Relaxed structures: amorphous Hf36La31Ti17Al16 oxide

A learned potential made each cell by melting and quenching, and DFT then relaxed it at 0 K.

A cell of the glass, with its volume free (Al6Hf13La12O65Ti6), relaxed in r2SCAN+rVV10:
102
Lattice="10.9553 0 0 0 10.9553 0 0 0 10.9553" pbc="T T T"
Hf 3.644 5.962 0.023
La 6.359 3.284 0.213
O 0.356 2.091 0.39
O 4.585 1.723 0.518
O 6.842 7.908 0.648
O 5.442 10.141 0.617
O 8.112 5.613 0.662
Al 9.899 3.038 0.9
O 1.799 6.821 0.888
O 5.439 5.407 1.001
O 4.161 7.872 1.04
O 2.568 4.458 1.072
O 10.053 10.868 1.089
O 10.65 4.683 1.323
Ti 0.905 0.27 1.351
O 8.234 2.924 1.533
O 1.757 9.563 1.57
Ti 1.294 5.289 2.038
O 7.992 9.829 2.079
La 9.144 6.989 2.15
O 1.963 1.625 2.339
Hf 6.035 9.128 2.264
Hf 2.606 7.968 2.53
O 10.131 2.18 2.784
La 4.395 1.518 2.935
Hf 9.253 0.097 3.075
O 3.129 5.998 3.114
O 0.604 6.98 3.159
O 6.092 3.436 3.278
La 5.766 5.89 3.274
O 7.087 7.853 3.547
O 4.46 8.317 3.501
O 0.291 10.913 3.478
Ti 0.823 2.275 3.649
Hf 8.3 3.27 3.557
O 1.338 4.087 3.645
O 8.203 5.325 3.575
O 5.751 10.593 3.607
O 7.92 1.32 4.002
O 3.181 0.154 4.384
O 2.06 8.886 4.363
O 3.673 3.035 4.664
O 9.377 7.43 4.767
O 8.559 10.073 4.833
O 9.89 3.764 4.884
Hf 2.877 4.924 4.862
Al 6.895 0.198 5.029
Al 1.427 10.596 4.952
Hf 0.454 7.705 5.121
Hf 4.159 9.492 5.094
O 5.588 1.46 5.331
O 1.098 1.552 5.331
Ti 5.605 3.332 5.3
O 4.841 5.219 5.301
Ti 7.722 8.194 5.332
O 7.408 3.728 5.515
Hf 8.901 5.43 5.663
O 2.082 6.625 5.666
O 6.171 9.42 5.723
O 0.045 9.657 5.856
O 7.234 6.599 6.07
O 10.723 6.226 6.489
O 2.516 10.302 6.546
La 3.424 1.614 6.769
O 2.436 4.404 6.848
O 4.112 8.103 6.761
O 7.468 0.346 6.854
La 0.145 3.351 6.919
Hf 9.437 10.423 6.941
O 5.352 3.336 7.162
O 8.14 8.887 7.243
O 9.756 1.438 7.525
O 9.016 4.474 7.476
Al 6.488 9.852 7.498
O 4.831 10.6 7.599
Hf 1.618 6.178 7.682
La 7.594 2.597 7.838
Ti 3.194 9.169 7.847
La 5.079 5.577 7.914
O 1.485 8.274 7.992
O 1.195 2.032 8.528
O 0.561 5.007 8.861
O 3.783 1.545 8.963
O 9.973 10.29 8.971
O 2.927 6.517 9.157
O 6.344 9.489 9.275
O 6.952 5.014 9.424
Hf 10.69 1.23 9.517
La 9.42 5.44 9.637
O 6.741 1.356 9.683
O 3.681 9.39 9.673
Hf 5.042 0.334 9.83
O 5.313 6.967 9.843
O 4.216 4.346 9.856
O 9.389 2.896 10.025
La 1.049 8.634 10.312
La 2.586 2.724 10.438
O 1.264 0.043 10.463
Al 5.126 8.595 10.537
La 8.33 9.634 10.637
O 9.837 7.8 10.795
Al 6.628 6.24 10.859

A cell of the glass, with its volume free (Al6Hf13La10O62Ti6), relaxed in r2SCAN+rVV10:
97
Lattice="10.9453 0 0 0 10.9453 0 0 0 10.9453" pbc="T T T"
O 2.83 10.861 0.003
Hf 4.814 5.903 0.065
O 3.939 3.543 0.232
La 4.983 10.256 0.151
O 6.35 1.605 0.333
O 8.567 3.93 0.52
O 8.194 6.46 0.498
O 8.952 0.398 0.588
Ti 10.6 3.796 1.085
O 3.062 5.948 1.129
O 6.989 9.161 1.192
O 1.143 9.302 1.248
Hf 8.071 2.087 1.352
Al 3.035 4.261 1.592
La 0.418 7.005 1.596
O 1.417 3.679 1.938
O 5.87 5.834 1.855
Hf 8.591 9.902 2.102
O 9.914 2.386 2.162
Hf 7.902 5.38 2.169
O 4.268 9.628 2.335
O 9.678 8.301 2.406
O 9.963 5.166 2.464
Al 1.122 10.459 2.544
O 2.13 0.947 2.629
O 7.147 3.481 2.683
O 7.914 0.882 2.969
O 10.378 10.779 2.965
O 3.716 3.621 3.129
La 5.567 7.869 3.207
O 5.215 1.127 3.536
Hf 1.971 2.621 3.833
Hf 5.581 3.191 3.849
O 7.658 6.561 3.807
O 1.847 9.577 3.88
O 7.753 9.557 3.946
Ti 9.846 1.352 3.991
Hf 3.707 10.69 3.978
O 0.031 2.763 4.348
O 0.665 7.048 4.372
O 3.76 7.161 4.531
Hf 6.771 0.294 4.73
La 9.809 8.877 4.941
O 5.338 9.77 4.865
O 5.799 4.816 4.966
O 2.663 1.231 5.11
Hf 2.145 8.054 5.234
O 0.027 0.373 5.309
O 8.597 1.154 5.337
La 10.718 5.016 5.291
O 2.048 3.987 5.512
O 6.091 2.218 5.562
O 8.486 4.283 5.718
Hf 7.472 5.981 5.69
O 3.123 9.867 5.987
O 9.281 6.826 6.099
Ti 1.472 10.902 6.268
La 4.105 5.336 6.41
O 5.946 6.943 6.612
O 0.724 9.092 6.592
O 6.328 0.16 6.938
O 3.81 2.961 7.027
O 2.854 7.255 7.014
O 8.573 9.328 6.983
Al 1.849 2.999 7.068
O 0.005 3.412 7.22
La 4.903 8.907 7.239
Ti 5.243 1.903 7.271
La 8.739 2.598 7.289
O 1.659 1.235 7.571
Al 7.614 10.38 7.965
O 0.615 6.003 8.124
O 6.4 2.944 8.19
La 9.934 7.776 8.219
O 8.658 0.624 8.731
O 1.919 3.761 8.726
O 9.174 4.392 8.891
Hf 2.3 6.964 8.907
O 7.926 6.716 8.993
O 4.54 1.347 9.066
Ti 0.12 4.381 9.07
O 6.507 9.519 9.084
O 3.879 5.837 9.158
O 3.076 8.834 9.271
O 0.395 10.748 9.773
La 2.024 1.791 9.969
Al 9.588 10.811 10.006
Hf 5.48 2.839 10.068
Al 8.096 5.199 10.062
O 0.861 7.815 10.113
O 9.085 9.112 10.06
O 6.341 4.698 10.23
O 10.929 2.821 10.429
Hf 7.369 8.078 10.372
Ti 1.624 9.543 10.423
O 5.352 7.748 10.729
O 0.094 5.273 10.826

A cell of the glass, with its volume free (Al5Hf13La11O62Ti6), relaxed in r2SCAN+rVV10:
97
Lattice="10.9417 0 0 0 10.9417 0 0 0 10.9417" pbc="T T T"
O 7.746 1.862 0.034
O 8.28 8.226 0.029
Ti 9.323 9.807 0.026
O 2.125 9.916 0.239
O 4.622 1.253 0.428
La 8.833 5.691 0.471
Hf 4.334 9.989 0.529
O 5.081 8.133 1.007
O 6.336 10.415 0.979
La 4.867 5.588 1.259
Hf 6.497 1.454 1.503
Hf 6.967 8.532 1.52
O 1.128 3.943 1.627
La 10.201 2.457 1.936
O 0.957 7.615 1.901
O 9.201 9.928 1.961
La 3.005 2.547 2.069
O 7.377 6.623 2.116
O 5.488 3.077 2.215
O 3.69 10.589 2.425
O 1.008 1.231 2.554
O 9.621 5.078 2.744
La 1.327 9.927 2.7
O 8.019 2.241 2.779
O 3.437 5.033 2.838
La 1.252 5.696 3.188
O 7.186 9.093 3.406
O 5.938 0.948 3.561
Al 8.971 9.528 3.765
O 6.629 4.847 3.858
Hf 8.32 5.967 3.968
O 4.224 7.723 3.968
Hf 6.621 2.855 4.069
O 9.448 7.735 4.146
Hf 4.27 0.173 4.336
O 3.159 1.863 4.302
O 1.545 7.944 4.426
O 10.593 9.983 4.433
O 2.481 10.239 4.841
La 4.723 5.64 5.014
Al 6.692 8.956 5.064
O 2.697 4.371 5.269
Ti 10.935 8.116 5.271
Ti 3.257 8.427 5.26
O 8.173 9.901 5.45
O 10.857 2.973 5.484
O 6.932 7.24 5.519
O 5.124 9.589 5.539
O 5.184 3.313 5.736
O 8.657 4.954 5.677
O 7.55 2.273 5.802
Al 3.478 2.741 5.774
O 0.263 6.295 5.948
La 0.882 0.828 6.04
O 4.46 1.014 6.318
O 3.375 6.965 6.329
Hf 9.196 3.282 6.573
Hf 1.229 4.387 6.633
O 0.131 9.076 6.876
O 2.19 2.552 6.991
O 3.092 9.346 7.16
Hf 6.006 2.05 7.268
Ti 7.123 7.138 7.416
Hf 8.617 10.338 7.412
O 6.792 0.118 7.463
O 9.661 1.2 7.458
O 8.623 8.285 7.636
O 5.798 5.74 7.7
Hf 4.849 10.182 7.748
O 10.502 4.158 7.91
O 5.923 8.371 7.862
Al 1.537 9.335 7.951
O 2.06 5.228 8.211
La 10.376 6.745 8.198
O 7.817 3.044 8.32
O 1.218 10.926 8.496
O 8.145 5.893 8.625
La 3.791 6.971 8.611
O 5.251 3.381 8.662
O 4.815 1.002 8.752
O 1.584 7.875 8.847
Ti 6.733 4.594 8.894
O 8.619 10.693 9.462
Hf 9.145 1.861 9.63
O 4.272 9.441 9.553
Ti 4.05 2.252 9.922
Al 1.255 0.295 10.217
La 1.332 4.231 10.205
O 2.24 1.803 10.259
O 10.74 9.04 10.333
O 10.939 6.26 10.462
O 9.914 3.459 10.636
O 6.637 4.971 10.62
O 10.569 0.792 10.811
O 2.914 6.504 10.826
O 3.759 3.825 10.857
Hf 1.351 7.75 10.931

A cell of the glass, with its volume free (Al6Hf13La12O65Ti6), relaxed in r2SCAN+rVV10:
102
Lattice="11.1443 0 0 0 11.1443 0 0 0 11.1443" pbc="T T T"
Al 3.431 3.587 0.13
Al 4.175 6.853 0.11
O 0.714 8.828 0.222
O 8.396 7.391 0.263
O 6.722 4.654 0.424
Al 3.372 0.257 0.463
O 8.889 2.331 0.475
O 7.058 10.056 0.494
Ti 0.608 10.72 0.545
Ti 8.398 4.096 0.727
O 2.847 7.735 0.801
O 4.236 5.29 0.927
O 0.596 1.56 0.992
O 11.016 4.132 1.377
Hf 7.124 8.203 1.495
O 2.241 10.566 1.593
Hf 6.241 0.369 1.729
Al 1.374 8.068 1.71
Hf 9.733 0.979 1.799
O 3.015 3.107 1.784
O 4.294 0.841 1.934
Ti 5.621 4.905 2.061
O 11.101 7.02 2.162
O 10.847 10.502 2.315
Hf 1.103 2.84 2.529
O 6.108 3.006 2.492
O 8.517 4.738 2.457
O 6.237 6.548 2.47
O 5.795 9.682 2.615
O 7.959 0.696 2.729
Hf 10.511 5.263 2.909
O 10.322 2.264 3.218
O 8.108 8.503 3.214
Hf 4.315 2.478 3.295
O 1.788 8.418 3.344
O 4.378 4.617 3.606
O 1.095 4.586 3.664
O 2.282 1.839 3.948
La 2.698 10.463 3.918
O 5.646 0.743 4.187
La 10.313 9.072 4.18
La 8.155 2.757 4.291
Hf 6.802 9.944 4.387
La 7.628 6.406 4.554
La 2.477 6.483 4.581
O 9.587 4.899 4.721
O 6.563 4.402 5.108
O 8.534 10.373 5.138
O 6.373 8.193 5.331
O 4.347 2.685 5.353
O 0.802 10.165 5.417
O 3.203 8.776 5.621
Ti 4.818 4.585 5.702
O 9.262 7.586 5.703
O 0.218 2.049 6.047
Hf 2.163 2.463 6.009
O 4.442 6.414 6.03
O 2.651 4.439 6.099
O 0.989 7.294 6.13
Hf 5.321 1.07 6.272
O 5.754 10.264 6.288
O 3.238 0.682 6.413
O 7.106 2.096 6.399
Hf 4.891 8.365 6.746
La 10.251 5.791 6.904
Hf 1.616 9.096 6.913
La 8.132 9.019 7.313
Ti 10.827 0.838 7.373
Al 7 3.576 7.384
O 5.295 4.16 7.409
O 8.069 4.934 7.443
O 9.457 10.848 7.702
O 1.148 11.014 7.875
O 2.2 2.485 8.097
O 6.115 7.692 8.13
O 3.373 9.498 8.156
O 4.938 1.239 8.317
La 2.794 5.043 8.484
Hf 2.926 0.685 8.602
O 9.109 7.257 8.599
O 10.26 1.936 8.668
O 0.397 5.296 8.773
O 1.058 8.296 8.773
O 7.097 2.863 9.03
O 6.909 10.133 9.037
La 7.195 6.063 9.441
La 8.34 0.733 9.632
O 3.546 7.015 9.606
Ti 5.474 2.354 9.748
O 4.635 3.946 9.978
Hf 2.524 8.799 9.994
La 0.038 3.379 10.201
La 10.496 7.061 10.335
Al 5.918 9.518 10.317
O 1.966 10.914 10.279
O 9.243 4.91 10.514
O 3.532 1.752 10.568
O 2.061 4.304 10.553
O 4.304 10.14 10.687
O 6.227 1.351 11.072
O 5.679 7.81 11.064
O 10.03 11.064 11.098

A cell of the glass, with its volume free (Al5Hf13La11O64Ti7), relaxed in r2SCAN+rVV10:
100
Lattice="10.9387 0 0 0 10.9387 0 0 0 10.9387" pbc="T T T"
Hf 7.368 3.016 0.164
Ti 4.342 6.837 0.464
O 3.354 0.365 0.73
Ti 7.525 7.693 0.736
O 5.667 8.146 0.915
O 8.273 1.388 0.963
La 10.441 9.991 0.98
La 3.676 2.778 1.121
La 10.536 2.598 1.25
O 8.435 4.401 1.157
O 8.138 9.19 1.372
La 0.743 6.374 1.73
O 3.191 7.381 1.715
O 5.925 0.096 1.857
O 5.219 5.715 1.878
O 6.243 3.063 1.966
O 1.676 2.296 2.312
O 2.625 4.75 2.261
O 7.661 6.803 2.35
La 4.215 9.579 2.357
Hf 6.912 4.943 2.685
O 10.693 0.644 2.782
Hf 7.122 1.247 2.9
O 10.655 8.27 2.906
O 10.861 4.37 3.012
Hf 3.881 6.082 3.436
O 2.142 9.862 3.435
O 8.954 2.33 3.654
O 1.833 6.972 3.771
Hf 1.774 3.816 3.877
O 8.156 10.662 3.896
La 8.492 8.275 4.006
Hf 1.556 0.764 4.068
O 4.45 7.859 4.072
O 3.094 2.192 4.222
O 8.312 4.926 4.175
Ti 1.053 8.524 4.228
Al 9.633 0.691 4.347
O 5.722 5.145 4.352
Ti 9.694 3.848 4.453
O 6.219 1.678 4.551
O 3.191 4.832 4.838
O 0.423 2.379 4.928
O 10.861 10.365 4.867
La 4.723 3.165 5.524
O 0.535 4.906 5.54
O 4.771 10.142 5.492
O 9.416 6.871 5.617
Al 4.904 8.397 5.64
O 6.647 8.059 5.699
O 2.166 0.236 6.028
O 0.893 8.131 6.028
O 9.042 0.971 6.099
O 9.382 3.709 6.342
La 6.973 10.663 6.276
La 7.405 5.78 6.354
Hf 0.606 3.301 6.846
Hf 10.914 6.506 6.872
O 5.019 1.295 7.088
O 2.517 3.111 7.066
O 3.991 8.345 7.179
O 8.759 9.272 7.199
La 0.058 10.349 7.169
Hf 3.686 10.579 7.24
O 6.991 3.296 7.345
Hf 8.845 2.256 7.68
O 10.809 1.785 7.906
O 5.725 6.412 8.026
O 1.921 6.163 8.11
O 8.962 6.264 8.156
O 10.907 4.676 8.344
O 7.448 0.975 8.434
Ti 5.952 2.149 8.359
O 4.697 3.65 8.392
O 5.511 9.937 8.402
O 0.035 7.99 8.503
O 2.136 9.889 8.469
Al 3.164 2.756 8.619
Al 5.326 8.127 8.556
Hf 8.928 8.303 8.889
O 3.259 1.06 8.965
Al 5.461 5.092 9.144
Hf 2.096 7.96 9.109
Ti 1.434 5.046 9.591
O 8.94 3.05 9.682
O 6.993 8.18 9.659
O 4.052 7.91 9.812
O 7.041 4.772 9.893
Hf 9.179 5.126 9.86
O 9.191 9.964 9.948
O 2.339 3.479 9.993
Ti 2.199 -0.001 10.308
O 5.778 2.027 10.267
O 4.352 5.245 10.473
La 6.803 10.566 10.485
O 1.819 6.532 10.595
O 0.716 0.85 10.802
O 9.121 6.997 10.783
O 1.536 9.216 10.821
O 0.008 4.766 10.891

A cell of the glass, with its volume free (Al7Hf13La11O65Ti6), relaxed in r2SCAN+rVV10:
102
Lattice="11.0494 0 0 0 11.0494 0 0 0 11.0494" pbc="T T T"
O 4.254 3.219 0.048
O 8.146 1.78 0.144
Ti 6.29 7.844 0.053
O 1.836 8.322 0.062
La 2.006 1.285 0.288
Hf 6.103 2.483 0.288
Al 9.656 6.494 0.37
Al 2.938 7.086 0.473
O 1.344 3.728 0.703
O 4.526 7.812 0.671
Hf 0.07 9.242 0.668
O 6.735 9.616 1.233
La 9.695 3.322 1.43
Hf 3.232 4.294 1.548
O 10.573 7.415 1.64
O 6.59 6.943 1.783
O 7.078 3.378 1.898
O 8.694 5.56 1.861
O 1.322 10.347 1.873
O 6.144 1.048 1.973
O 2.64 6.342 2.038
O 0.153 1.541 2.12
O 3.011 2.254 2.11
O 5.072 4.982 2.134
O 9.729 9.923 2.258
Ti 6.909 5.19 2.559
O 4.098 9.869 2.589
Ti 5.784 10.406 2.71
La 8.456 7.972 2.829
Ti 10.279 0.324 3.131
La 4.579 7.293 3.183
Al 2.423 10.079 3.197
O 8.827 1.371 3.44
Hf 1.482 2.553 3.411
O 10.891 3.871 3.366
Hf 6.944 2.117 3.571
O 2.49 4.247 3.587
La 0.752 6.315 3.561
O 6.661 9.193 3.873
O 1.92 8.601 4.01
O 2.352 0.568 4.13
O 7.905 3.892 4.173
O 6.479 6.023 4.271
O 5.789 0.51 4.503
O 5.418 3.14 4.496
O 9.86 7.42 4.471
O 10.94 0.092 4.849
O 3.114 6.392 4.914
O 4.437 8.998 5.248
O 1.124 2.538 5.402
La 9.953 3.491 5.612
Hf 6.659 4.525 5.659
Ti 1.539 0.579 5.821
O 0.472 5.293 5.834
Hf 2.808 8.109 5.883
La 10.227 9.081 5.939
Hf 6.211 9.726 5.861
Hf 5.155 1.815 6.043
La 2.705 4.418 5.982
O 8.137 10.437 6.137
O 7.191 2.129 6.195
O 2.009 10.016 6.47
O 3.21 1.734 6.55
O 0.936 7.692 6.737
O 5.065 3.861 6.911
O 8.131 4.621 6.916
Al 8.117 0.864 7.086
O 6.377 8.293 7.161
O 5.553 0.194 7.305
O 9.617 1.792 7.309
Ti 10.999 6.172 7.465
O 3.66 7.218 7.573
O 0.979 0.975 7.73
O 9.463 7.194 7.7
Al 2.426 1.859 8.133
O 10.702 4.397 8.109
O 10.287 9.716 8.175
Al 5.09 8.003 8.312
O 2.369 3.552 8.58
O 8.23 0.537 8.847
O 1.15 6.258 8.857
La 1.716 8.808 8.858
Hf 10.42 0.575 8.995
La 8.722 3.537 8.972
O 4.219 9.395 8.97
Al 4.778 11.039 8.958
La 4.619 4.772 9.224
Hf 8.929 8.462 9.211
O 3.335 0.948 9.269
O 5.654 6.876 9.575
Hf 0.962 4.47 9.837
O 6.992 9.186 9.751
O 6.607 3.784 9.919
O 10.915 2.309 10.007
O 5.779 0.729 10.237
O 10.493 7.797 10.235
O 0.79 10.613 10.217
O 9.423 10.106 10.648
O 10.126 4.952 10.692
O 2.893 5.515 10.684
O 8.15 7.212 10.784
Hf 7.576 10.906 10.792
